Relaxed crystal structures

AuCl3 (P21/c), relaxed in r2SCAN+D4:
{"group": "P2_1/c", "cell": {"a": 6.527, "b": 11.021, "c": 6.411, "beta": 113.12}, "sites": [["Au", "4e", 0.0367, 0.0875, 0.2364], ["Cl", "4e", 0.1969, 0.6601, 0.1085], ["Cl", "4e", 0.2619, 0.0048, 0.0618], ["Cl", "4e", 0.3324, 0.1706, 0.5194]]}

AuCl (Cmme), relaxed in r2SCAN+D4:
{"group": "Cmme", "cell": {"a": 6.012, "b": 6.093, "c": 5.469}, "sites": [["Au", "4c", 0, 0, 0], ["Cl", "4g", 0, 0.25, 0.3224]]}

LiAuCl2 (R-3m), relaxed in r2SCAN+D4:
{"group": "R-3m", "cell": {"a": 3.647, "c": 21.825}, "sites": [["Au", "3a", 0, 0, 0], ["Li", "3b", 0, 0, 0.5], ["Cl", "6c", 0, 0, 0.1049]]}

LiAuCl2 (P63/mmc), relaxed in r2SCAN+D4:
{"group": "P6_3/mmc", "cell": {"a": 3.647, "c": 14.55}, "sites": [["Au", "2c", "1/3", "2/3", 0.25], ["Li", "2a", 0, 0, 0], ["Cl", "4f", "1/3", "2/3", 0.0927]]}

Li2AuCl3 (R-3m), relaxed in r2SCAN+D4:
{"group": "R-3m", "cell": {"a": 3.627, "c": 30.654}, "sites": [["Au", "3a", 0, 0, 0], ["Li", "6c", 0, 0, 0.2154], ["Cl", "6c", 0, 0, 0.0747], ["Cl", "3b", 0, 0, 0.5]]}

Au3ScCl6 (C2/m), relaxed in r2SCAN+D4:
{"group": "C2/m", "cell": {"a": 6.133, "b": 10.828, "c": 7.703, "beta": 108.05}, "sites": [["Sc", "2a", 0, 0, 0], ["Au", "2d", 0, 0.5, 0.5], ["Au", "4h", 0, 0.1436, 0.5], ["Cl", "4i", 0.4124, 0, 0.1887], ["Cl", "8j", 0.9081, 0.1663, 0.1891]]}

PtAu2Cl4 (C2/m), relaxed in r2SCAN+D4:
{"group": "C2/m", "cell": {"a": 4.192, "b": 12.255, "c": 6.58, "beta": 95.05}, "sites": [["Pt", "2a", 0, 0, 0], ["Au", "4h", 0, 0.1262, 0.5], ["Cl", "8j", 0.2485, 0.3673, 0.7962]]}

AuCl (P42/ncm), relaxed in r2SCAN+D4:
{"group": "P4_2/ncm", "origin": 2, "cell": {"a": 4.271, "c": 10.917}, "sites": [["Au", "4d", 0, 0, 0], ["Cl", "4e", 0.25, 0.25, 0.1626]]}

AuCl (I41/amd), relaxed in r2SCAN:
{"group": "I4_1/amd", "origin": 2, "cell": {"a": 6.923, "c": 8.634}, "sites": [["Au", "8c", 0, 0, 0], ["Cl", "8e", 0, 0.25, 0.1769]]}
